Relaxed structures: CuPd(110) on TaC(001) (rock salt structure)

The metal film is strained to fit the substrate, and the learned potential PET-MAD placed it. DFT then relaxed the substrate's upper half and the film's two nearest planes, with the rest of the film rigid.

The interface (24 C, 20 Cu, 20 Pd and 24 Ta atoms), relaxed in r2SCAN+rVV10:
88
Lattice="3.1496 6.2993 0 -6.2993 6.2993 0 0 0 26.5315" pbc="T T F"
C -1.576 4.723 5.5
C 1.574 4.723 5.5
C -4.726 7.873 5.5
C -1.576 7.873 5.5
C 1.574 7.873 5.5
C -1.576 11.023 5.5
Ta -0.001 3.149 5.703
Ta -3.15 6.298 5.703
Ta -0.001 6.298 5.703
Ta 3.149 6.298 5.703
Ta -3.15 9.448 5.703
Ta -0.001 9.448 5.703
C 0 0 7.799
Ta -1.575 1.575 7.799
C -3.15 3.15 7.799
C 0 3.15 7.799
Ta -4.724 4.724 7.799
Ta -1.575 4.724 7.799
Ta 1.575 4.724 7.799
C -3.15 6.299 7.799
C 0 6.299 7.799
Ta -4.724 7.874 7.799
Ta -1.575 7.874 7.799
C -3.15 9.449 7.799
Ta 0.004 3.144 9.943
Ta -0.007 6.3 9.944
Ta -3.153 3.158 9.959
C -1.58 4.728 10.04
C 1.578 4.716 10.039
Ta -3.16 6.303 9.963
C 1.574 7.871 10.029
Ta -3.141 9.439 9.963
Ta -3.147 12.584 9.958
C -4.728 7.876 10.061
C -1.574 7.867 10.063
C -1.575 11.02 10.077
Ta -1.573 1.575 12.14
C -3.136 3.158 12.236
Ta -1.552 4.697 12.161
Ta 1.553 4.746 12.159
C 3.138 6.285 12.232
Ta -4.732 7.865 12.194
Ta -1.567 7.877 12.196
Ta -1.575 11.022 12.232
C -0.011 3.141 12.267
C -3.142 6.304 12.294
C 0.013 6.306 12.256
C -3.157 9.44 12.285
Cu -2.641 3.34 14.33
Cu 2.666 6.058 14.322
Pd -0.253 2.293 14.407
Pd -2.297 5.976 14.423
Pd 0.283 7.091 14.389
Pd -3.953 9.724 14.409
Cu 0.025 4.688 14.534
Cu -4.412 7.233 14.746
Pd -4.707 4.712 14.821
Cu -1.828 8.468 14.765
Cu -1.613 1.642 16.572
Cu 0.926 2.91 16.65
Pd -1.3 4.154 16.625
Pd 1.24 5.431 16.634
Pd -5.746 6.673 16.738
Cu -0.979 6.681 16.656
Cu -3.433 5.471 16.783
Pd -3.181 7.952 16.804
Pd -0.612 9.219 16.77
Cu -2.929 10.434 16.775
Pd -0.334 2.26 18.871
Cu -2.539 3.52 18.871
Pd -4.744 4.78 18.871
Cu -0.019 4.78 18.871
Pd -2.224 6.04 18.871
Cu 2.5 6.04 18.871
Cu -4.429 7.3 18.871
Pd 0.296 7.3 18.871
Cu -1.909 8.56 18.871
Pd -4.114 9.819 18.871
Cu -1.594 1.63 20.969
Cu 0.926 2.89 20.969
Pd -1.279 4.15 20.969
Cu -3.484 5.41 20.969
Pd 1.241 5.41 20.969
Pd -5.689 6.67 20.969
Cu -0.964 6.67 20.969
Pd -3.169 7.93 20.969
Pd -0.649 9.19 20.969
Cu -2.854 10.449 20.969

The substrate's slab alone (24 C and 24 Ta atoms), relaxed in r2SCAN+rVV10:
48
Lattice="3.1496 6.2993 0 -6.2993 6.2993 0 0 0 26.5315" pbc="T T F"
C -1.576 4.723 5.5
C 1.574 4.723 5.5
C -4.726 7.873 5.5
C -1.576 7.873 5.5
C 1.574 7.873 5.5
C -1.576 11.023 5.5
Ta -0.001 3.149 5.703
Ta -3.15 6.298 5.703
Ta -0.001 6.298 5.703
Ta 3.149 6.298 5.703
Ta -3.15 9.448 5.703
Ta -0.001 9.448 5.703
C 0 0 7.799
Ta -1.575 1.575 7.799
C -3.15 3.15 7.799
C 0 3.15 7.799
Ta -4.724 4.724 7.799
Ta -1.575 4.724 7.799
Ta 1.575 4.724 7.799
C -3.15 6.299 7.799
C 0 6.299 7.799
Ta -4.724 7.874 7.799
Ta -1.575 7.874 7.799
C -3.15 9.449 7.799
Ta 0 0 9.931
Ta -3.15 3.15 9.931
Ta 0 3.15 9.931
Ta -3.15 6.3 9.931
Ta 0 6.3 9.931
Ta -3.15 9.449 9.931
C -1.575 1.575 10.059
C -4.725 4.725 10.059
C -1.575 4.725 10.059
C 1.575 4.725 10.059
C -4.725 7.875 10.059
C -1.575 7.875 10.059
Ta -1.575 1.575 12.102
Ta -4.725 4.725 12.102
Ta -1.575 4.725 12.102
Ta 1.575 4.725 12.102
Ta -4.725 7.875 12.102
Ta -1.575 7.875 12.102
C 0 0.001 12.292
C -3.15 3.15 12.292
C 0 3.15 12.292
C -3.15 6.3 12.292
C 0 6.3 12.292
C -3.15 9.449 12.292

The strained film alone (20 Cu and 20 Pd atoms), relaxed in r2SCAN+rVV10:
40
Lattice="3.1496 6.2993 0 -6.2993 6.2993 0 0 0 26.5315" pbc="T T F"
Pd -0.921 2.254 14.48
Cu -3.126 3.514 14.454
Pd 1.598 3.514 14.48
Cu -0.606 4.774 14.454
Pd -2.811 6.034 14.48
Cu 1.914 6.034 14.454
Cu -5.015 7.294 14.454
Pd -0.291 7.294 14.48
Cu -2.496 8.554 14.454
Pd -2.181 11.073 14.48
Pd 0.024 0.362 16.627
Cu 0.339 2.882 16.62
Pd -1.866 4.141 16.627
Cu -4.07 5.402 16.62
Pd 0.654 5.401 16.627
Cu -1.55 6.662 16.62
Pd -3.755 7.921 16.627
Cu 0.969 7.922 16.62
Pd -1.236 9.181 16.627
Cu -3.44 10.441 16.62
Pd -0.92 2.252 18.79
Cu -3.125 3.512 18.79
Pd 1.6 3.512 18.79
Cu -0.605 4.772 18.79
Pd -2.81 6.032 18.79
Cu 1.915 6.032 18.79
Cu -5.014 7.291 18.79
Pd -0.29 7.291 18.79
Cu -2.495 8.551 18.79
Pd -2.18 11.071 18.79
Pd 0.025 0.362 20.887
Cu 0.34 2.882 20.887
Pd -1.865 4.142 20.887
Cu -4.07 5.402 20.887
Pd 0.655 5.402 20.887
Cu -1.55 6.661 20.887
Pd -3.755 7.921 20.887
Cu 0.97 7.921 20.887
Pd -1.235 9.181 20.887
Cu -3.44 10.441 20.887
